Relaxed point defects in DyCoGe3 (I4mm)

Each is one defect in a periodic cell, named by the atoms that it adds and removes. Nearby atoms may have rearranged, and its site needn't be the most stable one. Unless it was free, the lattice is the bulk crystal's, which may come from another functional.

One interstitial H atom (Co2Dy2Ge6H), relaxed in r2SCAN with the lattice free:
11
Lattice="4.3018 4.2347 -0.0812 -8.6074 -8.653 9.9113 15.0593 10.865 -14.8277" pbc="T T T"
H 10.891 7.849 -10.642
Ge 10.879 8.559 -7.695
Ge 8.693 6.511 -7.649
Ge 6.583 4.33 -2.864
Ge 4.412 2.084 -2.656
Dy 4.405 4.199 -0.141
Ge 2.28 2.071 0.435
Co 0.114 0.051 3.144
Dy -2.013 -2.224 4.827
Ge -4.203 -4.459 5.52
Co -6.338 -6.464 8.099
